Relaxed structures from a DFT study of these cases:
- iodoethane adsorbed on bare Ru(0001)
- the reaction EtI → C2H4* + I* + H* (in which further bonds part too; EtI = iodoethane) on bare Ru(0001)
- the reaction EtI → I* + C2H5* (EtI = iodoethane) on bare Ru(0001)

They can include metastable forms and reference structures, such as a clean host or a free molecule. Learned potentials proposed many of the starting structures, and made any amorphous part.

A slab (C2H5IRu64), relaxed in r2SCAN+rVV10 with the first 32 atoms held:
72
Lattice="10.788 0 0 -5.394 9.3427 0 0 0 25" pbc="T T F"
Ru 0 1.557 6
Ru 2.697 1.557 6
Ru 5.394 1.557 6
Ru 8.091 1.557 6
Ru -1.348 3.893 6
Ru 1.348 3.893 6
Ru 4.045 3.893 6
Ru 6.743 3.893 6
Ru -2.697 6.228 6
Ru 0 6.228 6
Ru 2.697 6.228 6
Ru 5.394 6.228 6
Ru -4.045 8.564 6
Ru -1.348 8.564 6
Ru 1.348 8.564 6
Ru 4.045 8.564 6
Ru 1.348 0.779 8.126
Ru 4.045 0.779 8.126
Ru 6.743 0.779 8.126
Ru 9.44 0.779 8.126
Ru 0 3.114 8.126
Ru 2.697 3.114 8.126
Ru 5.394 3.114 8.126
Ru 8.091 3.114 8.126
Ru -1.348 5.45 8.126
Ru 1.348 5.45 8.126
Ru 4.045 5.45 8.126
Ru 6.743 5.45 8.126
Ru -2.697 7.786 8.126
Ru 0 7.786 8.126
Ru 2.697 7.786 8.126
Ru 5.394 7.786 8.126
Ru 5.388 1.554 10.248
Ru 6.742 3.899 10.248
Ru -2.7 6.229 10.249
Ru -1.35 8.566 10.249
Ru -0.007 1.559 10.25
Ru 2.697 1.557 10.253
Ru 8.093 1.557 10.252
Ru -1.345 3.903 10.252
Ru 1.348 3.892 10.256
Ru 4.042 3.895 10.257
Ru -0.006 6.232 10.261
Ru 2.697 6.23 10.255
Ru 5.394 6.228 10.252
Ru -4.046 8.565 10.252
Ru 1.343 8.558 10.255
Ru 4.04 8.57 10.252
Ru 1.344 0.783 12.302
Ru 4.025 0.778 12.3
Ru 6.734 0.763 12.339
Ru 9.48 0.753 12.306
Ru 0.017 3.121 12.297
Ru 2.693 3.111 12.304
Ru 5.348 3.139 12.285
Ru 8.102 3.128 12.337
Ru -1.346 5.469 12.302
Ru 1.344 5.451 12.305
Ru 4.045 5.456 12.304
Ru 6.732 5.466 12.303
Ru -2.699 7.787 12.305
Ru -0.016 7.775 12.303
Ru 2.701 7.768 12.299
Ru 5.389 7.788 12.301
I 7.568 1.883 14.647
H 5.113 2.98 14.943
H 6.7 4.956 15.089
C 5.92 3.036 15.68
C 6.379 4.426 15.994
H 5.543 4.994 16.415
H 5.697 2.413 16.545
H 7.199 4.439 16.714

A slab (C2H5IRu64), relaxed in r2SCAN+rVV10 with the first 32 atoms held:
72
Lattice="10.788 0 0 -5.394 9.3427 0 0 0 25" pbc="T T F"
Ru 0 1.557 6
Ru 2.697 1.557 6
Ru 5.394 1.557 6
Ru 8.091 1.557 6
Ru -1.348 3.893 6
Ru 1.348 3.893 6
Ru 4.045 3.893 6
Ru 6.743 3.893 6
Ru -2.697 6.228 6
Ru 0 6.228 6
Ru 2.697 6.228 6
Ru 5.394 6.228 6
Ru -4.045 8.564 6
Ru -1.348 8.564 6
Ru 1.348 8.564 6
Ru 4.045 8.564 6
Ru 1.348 0.779 8.126
Ru 4.045 0.779 8.126
Ru 6.743 0.779 8.126
Ru 9.44 0.779 8.126
Ru 0 3.114 8.126
Ru 2.697 3.114 8.126
Ru 5.394 3.114 8.126
Ru 8.091 3.114 8.126
Ru -1.348 5.45 8.126
Ru 1.348 5.45 8.126
Ru 4.045 5.45 8.126
Ru 6.743 5.45 8.126
Ru -2.697 7.786 8.126
Ru 0 7.786 8.126
Ru 2.697 7.786 8.126
Ru 5.394 7.786 8.126
Ru 2.697 1.554 10.249
Ru 1.345 3.899 10.247
Ru -0.002 6.229 10.25
Ru -1.351 8.566 10.249
Ru 4.046 8.569 10.25
Ru -0.006 1.556 10.252
Ru 5.389 1.558 10.253
Ru 8.094 1.559 10.252
Ru -1.356 3.901 10.257
Ru 4.046 3.896 10.257
Ru 6.74 3.892 10.256
Ru -2.696 6.231 10.261
Ru 2.692 6.228 10.252
Ru 5.389 6.229 10.255
Ru -4.043 8.557 10.253
Ru 1.345 8.564 10.252
Ru 1.347 0.762 12.338
Ru 4.057 0.779 12.302
Ru 6.74 0.782 12.301
Ru 9.389 0.756 12.307
Ru -0.015 3.13 12.338
Ru 2.734 3.142 12.286
Ru 5.393 3.113 12.303
Ru 8.068 3.119 12.3
Ru -1.357 5.47 12.303
Ru 1.35 5.467 12.3
Ru 4.039 5.456 12.304
Ru 6.738 5.452 12.304
Ru -2.688 7.774 12.301
Ru -0.005 7.786 12.306
Ru 2.696 7.789 12.301
Ru 5.384 7.768 12.297
I 0.536 1.845 14.646
H 2.735 3.399 14.943
H 3.629 1.033 15.083
C 2.369 2.675 15.678
C 3.327 1.567 15.991
H 4.236 1.99 16.43
H 1.948 3.184 16.544
H 2.909 0.847 16.695

A slab (C2H5IRu64), relaxed in r2SCAN+rVV10 with the first 32 atoms held:
72
Lattice="10.788 0 0 -5.394 9.3427 0 0 0 25" pbc="T T F"
Ru 0 1.557 6
Ru 2.697 1.557 6
Ru 5.394 1.557 6
Ru 8.091 1.557 6
Ru -1.348 3.893 6
Ru 1.348 3.893 6
Ru 4.045 3.893 6
Ru 6.743 3.893 6
Ru -2.697 6.228 6
Ru 0 6.228 6
Ru 2.697 6.228 6
Ru 5.394 6.228 6
Ru -4.045 8.564 6
Ru -1.348 8.564 6
Ru 1.348 8.564 6
Ru 4.045 8.564 6
Ru 1.348 0.779 8.126
Ru 4.045 0.779 8.126
Ru 6.743 0.779 8.126
Ru 9.44 0.779 8.126
Ru 0 3.114 8.126
Ru 2.697 3.114 8.126
Ru 5.394 3.114 8.126
Ru 8.091 3.114 8.126
Ru -1.348 5.45 8.126
Ru 1.348 5.45 8.126
Ru 4.045 5.45 8.126
Ru 6.743 5.45 8.126
Ru -2.697 7.786 8.126
Ru 0 7.786 8.126
Ru 2.697 7.786 8.126
Ru 5.394 7.786 8.126
Ru -0.003 1.559 10.249
Ru 2.696 1.558 10.249
Ru 5.387 1.558 10.248
Ru 8.094 1.558 10.25
Ru -2.7 6.226 10.25
Ru -1.341 3.895 10.254
Ru 1.346 3.891 10.261
Ru 4.035 3.895 10.257
Ru 6.741 3.898 10.252
Ru -0.003 6.232 10.255
Ru 2.696 6.232 10.256
Ru 5.394 6.225 10.251
Ru -4.047 8.567 10.252
Ru -1.351 8.569 10.252
Ru 1.346 8.562 10.257
Ru 4.042 8.569 10.252
Ru 6.739 0.732 12.287
Ru 1.345 0.784 12.306
Ru 4.031 0.768 12.299
Ru 9.445 0.768 12.3
Ru 0.014 3.112 12.302
Ru 2.675 3.111 12.302
Ru 5.373 3.122 12.339
Ru 8.104 3.123 12.339
Ru -1.338 5.467 12.297
Ru 1.345 5.452 12.305
Ru 4.031 5.467 12.3
Ru 6.736 5.505 12.306
Ru -2.7 7.786 12.301
Ru -0.009 7.789 12.303
Ru 2.699 7.789 12.304
Ru 5.389 7.787 12.301
I 6.757 3.27 14.649
H 6.343 0.621 14.964
H 7.947 1.057 15.639
C 6.878 1.262 15.669
C 6.27 1.325 17.041
H 5.213 1.587 17.004
H 6.35 0.339 17.51
H 6.788 2.038 17.684

A slab (C2H5IRu64), relaxed in r2SCAN+rVV10 with the first 32 atoms held:
72
Lattice="10.788 0 0 -5.394 9.3427 0 0 0 25" pbc="T T F"
Ru 0 1.557 6
Ru 2.697 1.557 6
Ru 5.394 1.557 6
Ru 8.091 1.557 6
Ru -1.348 3.893 6
Ru 1.348 3.893 6
Ru 4.045 3.893 6
Ru 6.743 3.893 6
Ru -2.697 6.228 6
Ru 0 6.228 6
Ru 2.697 6.228 6
Ru 5.394 6.228 6
Ru -4.045 8.564 6
Ru -1.348 8.564 6
Ru 1.348 8.564 6
Ru 4.045 8.564 6
Ru 1.348 0.779 8.126
Ru 4.045 0.779 8.126
Ru 6.743 0.779 8.126
Ru 9.44 0.779 8.126
Ru 0 3.114 8.126
Ru 2.697 3.114 8.126
Ru 5.394 3.114 8.126
Ru 8.091 3.114 8.126
Ru -1.348 5.45 8.126
Ru 1.348 5.45 8.126
Ru 4.045 5.45 8.126
Ru 6.743 5.45 8.126
Ru -2.697 7.786 8.126
Ru 0 7.786 8.126
Ru 2.697 7.786 8.126
Ru 5.394 7.786 8.126
Ru -0.004 1.563 10.249
Ru -1.35 3.894 10.249
Ru -2.699 6.23 10.249
Ru -4.045 8.561 10.249
Ru 2.698 1.56 10.257
Ru 5.391 1.557 10.256
Ru 8.084 1.565 10.256
Ru 1.344 3.892 10.252
Ru 4.041 3.894 10.256
Ru 6.743 3.895 10.261
Ru -0.004 6.228 10.253
Ru 2.697 6.233 10.251
Ru 5.396 6.222 10.255
Ru -1.354 8.564 10.252
Ru 1.352 8.566 10.25
Ru 4.04 8.563 10.252
Ru 1.387 0.806 12.286
Ru 4.043 0.775 12.304
Ru 6.72 0.784 12.299
Ru 9.423 0.793 12.338
Ru 0.003 3.13 12.3
Ru 2.689 3.119 12.304
Ru 5.392 3.116 12.305
Ru 8.083 3.133 12.303
Ru 4.036 5.434 12.299
Ru 6.751 5.44 12.302
Ru -1.354 5.451 12.306
Ru 1.346 5.452 12.301
Ru -2.685 7.786 12.299
Ru -0.004 7.789 12.301
Ru 2.649 7.761 12.305
Ru 5.393 7.769 12.339
I 4.587 8.879 14.652
H 0.897 1.534 15.28
H -3.613 9.318 15.284
C 0.935 0.526 15.694
C 0.776 0.441 17.185
H -0.126 0.949 17.528
H -4.642 8.751 17.533
H 1.632 0.931 17.66

A slab (C2H5IRu64), relaxed in r2SCAN+rVV10 with the first 32 atoms held:
72
Lattice="10.788 0 0 -5.394 9.3427 0 0 0 25" pbc="T T F"
Ru 0 1.557 6
Ru 2.697 1.557 6
Ru 5.394 1.557 6
Ru 8.091 1.557 6
Ru -1.348 3.893 6
Ru 1.348 3.893 6
Ru 4.045 3.893 6
Ru 6.743 3.893 6
Ru -2.697 6.228 6
Ru 0 6.228 6
Ru 2.697 6.228 6
Ru 5.394 6.228 6
Ru -4.045 8.564 6
Ru -1.348 8.564 6
Ru 1.348 8.564 6
Ru 4.045 8.564 6
Ru 1.348 0.779 8.126
Ru 4.045 0.779 8.126
Ru 6.743 0.779 8.126
Ru 9.44 0.779 8.126
Ru 0 3.114 8.126
Ru 2.697 3.114 8.126
Ru 5.394 3.114 8.126
Ru 8.091 3.114 8.126
Ru -1.348 5.45 8.126
Ru 1.348 5.45 8.126
Ru 4.045 5.45 8.126
Ru 6.743 5.45 8.126
Ru -2.697 7.786 8.126
Ru 0 7.786 8.126
Ru 2.697 7.786 8.126
Ru 5.394 7.786 8.126
Ru -0.004 1.563 10.248
Ru -1.35 3.894 10.25
Ru -2.699 6.23 10.249
Ru 2.697 6.233 10.25
Ru -4.045 8.561 10.249
Ru 2.697 1.56 10.257
Ru 5.391 1.557 10.256
Ru 8.084 1.565 10.257
Ru 1.344 3.893 10.252
Ru 4.041 3.894 10.256
Ru 6.743 3.895 10.261
Ru -0.004 6.229 10.252
Ru 5.396 6.221 10.253
Ru -1.354 8.565 10.253
Ru 1.351 8.566 10.252
Ru 4.039 8.564 10.252
Ru 1.386 0.806 12.285
Ru 4.044 0.778 12.304
Ru 6.72 0.783 12.3
Ru 9.423 0.794 12.339
Ru 0.001 3.132 12.3
Ru 2.688 3.12 12.304
Ru 5.391 3.117 12.305
Ru 8.083 3.134 12.303
Ru 4.036 5.433 12.297
Ru 6.751 5.439 12.302
Ru -1.354 5.451 12.306
Ru 1.347 5.453 12.301
Ru -2.686 7.787 12.302
Ru -0.002 7.789 12.302
Ru 2.647 7.763 12.306
Ru 5.391 7.769 12.336
I 4.592 8.858 14.649
H 1.39 1.078 14.922
H -3.113 8.051 15.112
C 1.024 0.368 15.67
C -3.408 8.612 16.007
H -2.495 9.05 16.423
H 0.599 0.893 16.524
H -3.817 7.913 16.737

A slab (C2H5IRu64), relaxed in r2SCAN+rVV10 with the first 32 atoms held:
72
Lattice="10.788 0 0 -5.394 9.3427 0 0 0 25" pbc="T T F"
Ru 0 1.557 6
Ru 2.697 1.557 6
Ru 5.394 1.557 6
Ru 8.091 1.557 6
Ru -1.348 3.893 6
Ru 1.348 3.893 6
Ru 4.045 3.893 6
Ru 6.743 3.893 6
Ru -2.697 6.228 6
Ru 0 6.228 6
Ru 2.697 6.228 6
Ru 5.394 6.228 6
Ru -4.045 8.564 6
Ru -1.348 8.564 6
Ru 1.348 8.564 6
Ru 4.045 8.564 6
Ru 1.348 0.779 8.126
Ru 4.045 0.779 8.126
Ru 6.743 0.779 8.126
Ru 9.44 0.779 8.126
Ru 0 3.114 8.126
Ru 2.697 3.114 8.126
Ru 5.394 3.114 8.126
Ru 8.091 3.114 8.126
Ru -1.348 5.45 8.126
Ru 1.348 5.45 8.126
Ru 4.045 5.45 8.126
Ru 6.743 5.45 8.126
Ru -2.697 7.786 8.126
Ru 0 7.786 8.126
Ru 2.697 7.786 8.126
Ru 5.394 7.786 8.126
Ru 2.697 1.554 10.249
Ru 1.345 3.898 10.248
Ru -0.002 6.229 10.249
Ru -1.35 8.566 10.248
Ru -0.005 1.556 10.252
Ru 5.389 1.557 10.252
Ru 8.094 1.559 10.251
Ru -1.355 3.901 10.257
Ru 4.046 3.896 10.257
Ru 6.74 3.892 10.256
Ru -2.696 6.231 10.261
Ru 2.693 6.229 10.252
Ru 5.389 6.229 10.255
Ru -4.044 8.557 10.254
Ru 1.345 8.564 10.253
Ru 4.045 8.569 10.25
Ru 1.348 0.761 12.338
Ru 4.057 0.779 12.3
Ru 6.739 0.782 12.302
Ru 9.389 0.756 12.305
Ru -0.017 3.128 12.339
Ru 2.736 3.142 12.285
Ru 5.393 3.111 12.303
Ru 8.069 3.118 12.299
Ru -1.355 5.469 12.303
Ru 1.351 5.465 12.299
Ru 4.039 5.456 12.306
Ru 6.737 5.453 12.305
Ru -2.688 7.775 12.302
Ru -0.006 7.787 12.306
Ru 2.695 7.787 12.301
Ru 5.385 7.767 12.298
I 0.549 1.854 14.651
H 2.568 3.597 15.08
H 3.105 1.945 15.515
C 2.358 2.717 15.69
C 2.054 3.002 17.134
H 1.257 3.738 17.243
H 2.95 3.41 17.612
H 1.773 2.097 17.675

A slab (C2H5IRu64), relaxed in r2SCAN+rVV10 with the first 32 atoms held:
72
Lattice="10.788 0 0 -5.394 9.3427 0 0 0 25" pbc="T T F"
Ru 0 1.557 6
Ru 2.697 1.557 6
Ru 5.394 1.557 6
Ru 8.091 1.557 6
Ru -1.348 3.893 6
Ru 1.348 3.893 6
Ru 4.045 3.893 6
Ru 6.743 3.893 6
Ru -2.697 6.228 6
Ru 0 6.228 6
Ru 2.697 6.228 6
Ru 5.394 6.228 6
Ru -4.045 8.564 6
Ru -1.348 8.564 6
Ru 1.348 8.564 6
Ru 4.045 8.564 6
Ru 1.348 0.779 8.126
Ru 4.045 0.779 8.126
Ru 6.743 0.779 8.126
Ru 9.44 0.779 8.126
Ru 0 3.114 8.126
Ru 2.697 3.114 8.126
Ru 5.394 3.114 8.126
Ru 8.091 3.114 8.126
Ru -1.348 5.45 8.126
Ru 1.348 5.45 8.126
Ru 4.045 5.45 8.126
Ru 6.743 5.45 8.126
Ru -2.697 7.786 8.126
Ru 0 7.786 8.126
Ru 2.697 7.786 8.126
Ru 5.394 7.786 8.126
Ru 8.086 1.557 10.242
Ru 4.031 3.889 10.245
Ru -2.693 6.234 10.226
Ru -4.046 8.557 10.247
Ru 5.382 1.549 10.267
Ru -0.003 1.554 10.251
Ru 2.695 1.558 10.259
Ru -1.355 3.902 10.25
Ru 1.349 3.895 10.259
Ru 6.747 3.905 10.254
Ru -0.004 6.228 10.26
Ru 2.683 6.231 10.263
Ru 5.402 6.232 10.255
Ru -1.356 8.568 10.255
Ru 1.343 8.565 10.257
Ru 4.045 8.559 10.251
Ru 1.356 0.779 12.297
Ru 4.01 0.752 12.304
Ru 6.721 0.762 12.325
Ru 9.45 0.76 12.323
Ru 0.028 3.133 12.292
Ru 2.653 3.09 12.299
Ru 5.372 3.133 12.302
Ru 8.108 3.123 12.318
Ru 6.669 5.428 12.348
Ru -1.355 5.464 12.294
Ru 1.314 5.453 12.305
Ru 4.048 5.47 12.319
Ru -2.707 7.784 12.302
Ru -0.012 7.774 12.3
Ru 2.681 7.76 12.293
Ru 5.404 7.811 12.294
C 5.496 4.763 14.054
H 5.329 3.639 14.216
H 4.436 5.172 14.223
I 8.101 1.545 14.543
H 7.296 4.826 15.277
C 6.283 5.231 15.288
H 6.359 6.319 15.298
H 5.791 4.908 16.211

A slab (C2H5IRu64), relaxed in r2SCAN+rVV10 with the first 32 atoms held:
72
Lattice="10.788 0 0 -5.394 9.3427 0 0 0 25" pbc="T T F"
Ru 0 1.557 6
Ru 2.697 1.557 6
Ru 5.394 1.557 6
Ru 8.091 1.557 6
Ru -1.348 3.893 6
Ru 1.348 3.893 6
Ru 4.045 3.893 6
Ru 6.743 3.893 6
Ru -2.697 6.228 6
Ru 0 6.228 6
Ru 2.697 6.228 6
Ru 5.394 6.228 6
Ru -4.045 8.564 6
Ru -1.348 8.564 6
Ru 1.348 8.564 6
Ru 4.045 8.564 6
Ru 1.348 0.779 8.126
Ru 4.045 0.779 8.126
Ru 6.743 0.779 8.126
Ru 9.44 0.779 8.126
Ru 0 3.114 8.126
Ru 2.697 3.114 8.126
Ru 5.394 3.114 8.126
Ru 8.091 3.114 8.126
Ru -1.348 5.45 8.126
Ru 1.348 5.45 8.126
Ru 4.045 5.45 8.126
Ru 6.743 5.45 8.126
Ru -2.697 7.786 8.126
Ru 0 7.786 8.126
Ru 2.697 7.786 8.126
Ru 5.394 7.786 8.126
Ru 0.003 1.548 10.21
Ru -0.001 6.233 10.243
Ru 5.399 6.234 10.245
Ru 1.353 8.572 10.242
Ru 2.694 1.549 10.254
Ru 5.391 1.557 10.254
Ru 8.087 1.559 10.263
Ru -1.342 3.886 10.253
Ru 1.334 3.898 10.259
Ru 4.04 3.894 10.256
Ru 6.739 3.898 10.253
Ru -2.706 6.231 10.259
Ru 2.688 6.234 10.265
Ru -4.053 8.569 10.257
Ru -1.349 8.573 10.254
Ru 4.036 8.558 10.258
Ru 1.358 0.789 12.321
Ru 4.049 0.823 12.299
Ru 6.739 0.799 12.294
Ru 9.414 0.766 12.327
Ru 2.732 3.119 12.307
Ru 5.398 3.104 12.302
Ru 8.04 3.128 12.288
Ru -1.367 5.447 12.302
Ru 6.712 5.434 12.295
Ru 1.37 5.462 12.315
Ru 4.052 5.47 12.319
Ru -2.716 7.8 12.313
Ru 0.016 7.804 12.315
Ru 2.707 7.804 12.296
Ru 5.373 7.754 12.288
Ru -0.014 3.124 12.384
H 2.72 4.683 13.398
C -0.031 1.643 14.013
H 9.842 1.02 14.267
H 0.895 1.059 14.295
C -0.079 3.003 14.513
I -1.339 7.011 14.533
H -1.014 3.341 14.95
H 0.812 3.403 14.984
